Relaxed structures: Fm-3m Pd(100) on I4/mmm Ca4P2O(001)

5 cells of Pd(100) on 2 of Ca4P2O(001), with [031] along [1-10]; the film is strained by +2.9% and +2.9% in the plane and −4.6% along its normal. The learned potential PET-MAD placed the film on the substrate, for up to three pairs of terminations. DFT then relaxed up to 6 Å on each side of the interface, with the rest of the substrate held and the rest of the film rigid, and the same atoms of each slab alone.

The interface (Ca24O6P12Pd30), relaxed in r2SCAN+rVV10:
72
Lattice="4.4829 4.4829 0 -4.4829 4.4829 0 0 0 44.8" pbc="T T F"
Ca 0.003 0.005 6.834
Ca 0.003 4.488 6.834
P 2.236 2.239 7.283
P 2.236 6.722 7.283
Ca -0.003 2.241 9.347
Ca -2.244 4.482 9.345
O -0.001 4.481 9.304
Ca 2.239 4.482 9.345
O 4.482 4.481 9.304
Ca -0.003 6.724 9.347
P -2.241 2.241 11.404
P 2.241 2.241 11.404
Ca 0 0 11.963
Ca 0 4.483 11.963
Ca -2.241 2.241 14.267
Ca 2.241 2.241 14.267
P 0 0 14.826
P 0 4.483 14.826
O -2.241 2.241 16.867
Ca 0 2.241 16.867
O 2.241 2.241 16.867
Ca -2.241 4.483 16.867
Ca 2.241 4.483 16.867
Ca 0 6.724 16.867
P 0 0 18.908
P 0 4.483 18.908
Ca -2.241 2.241 19.468
Ca 2.241 2.241 19.468
Ca 0 0 21.771
Ca 0 4.483 21.771
P -2.241 2.241 22.33
P 2.241 2.241 22.33
O -4.482 4.482 24.244
O 0.001 4.482 24.267
Ca 0.142 2.241 24.35
Ca -2.24 4.34 24.35
Ca 2.241 4.624 24.352
Ca -0.141 6.723 24.352
P -2.241 6.723 26.477
P 2.242 6.722 26.476
Ca -4.48 4.482 26.746
Ca 0.001 4.479 26.793
Pd 0.901 2.531 28.546
Pd -1.945 3.575 28.546
Pd 1.947 5.378 28.545
Pd -0.902 6.423 28.546
Pd 0 8.957 29.223
Pd 0 4.475 30.423
Pd -0.912 1.939 30.621
Pd 2.535 3.564 30.621
Pd -2.536 5.388 30.621
Pd 0.912 7.01 30.62
Pd -0.001 8.958 32.387
Pd 0.879 2.68 32.47
Pd -1.796 3.594 32.469
Pd 1.795 5.355 32.47
Pd -0.881 6.271 32.469
Pd -0.897 1.785 34.29
Pd 2.689 3.578 34.29
Pd -0.001 4.475 34.29
Pd -2.691 5.371 34.29
Pd 0.896 7.165 34.29
Pd 0.897 2.683 36.129
Pd -1.793 3.579 36.129
Pd 1.793 5.372 36.129
Pd -0.897 6.269 36.129
Pd 0 8.959 36.129
Pd -0.895 1.786 37.958
Pd 2.691 3.579 37.958
Pd 0.002 4.476 37.958
Pd -2.688 5.372 37.958
Pd 0.898 7.165 37.958

The strained slab of Fm-3m Pd(100) alone (Pd30), relaxed in r2SCAN+rVV10:
30
Lattice="4.4829 4.4829 0 -4.4829 4.4829 0 0 0 22.4" pbc="T T F"
Pd 0.895 2.679 6.631
Pd -1.795 3.577 6.631
Pd 1.793 5.371 6.631
Pd -0.898 6.268 6.631
Pd 0 8.956 6.63
Pd -0.899 1.783 8.464
Pd 2.687 3.577 8.463
Pd -0.002 4.473 8.463
Pd -2.692 5.369 8.464
Pd 0.894 7.162 8.464
Pd 0.893 2.679 10.293
Pd -1.797 3.576 10.293
Pd 1.79 5.369 10.293
Pd -0.9 6.266 10.293
Pd -0.003 8.955 10.293
Pd -0.9 1.782 12.124
Pd 2.686 3.575 12.124
Pd -0.003 4.472 12.124
Pd -2.693 5.369 12.124
Pd 0.893 7.162 12.124
Pd 0.894 2.68 13.963
Pd -1.796 3.576 13.963
Pd 1.79 5.369 13.963
Pd -0.899 6.266 13.963
Pd -0.003 8.956 13.963
Pd -0.898 1.783 15.792
Pd 2.688 3.576 15.792
Pd -0.001 4.473 15.792
Pd -2.691 5.369 15.792
Pd 0.895 7.162 15.792
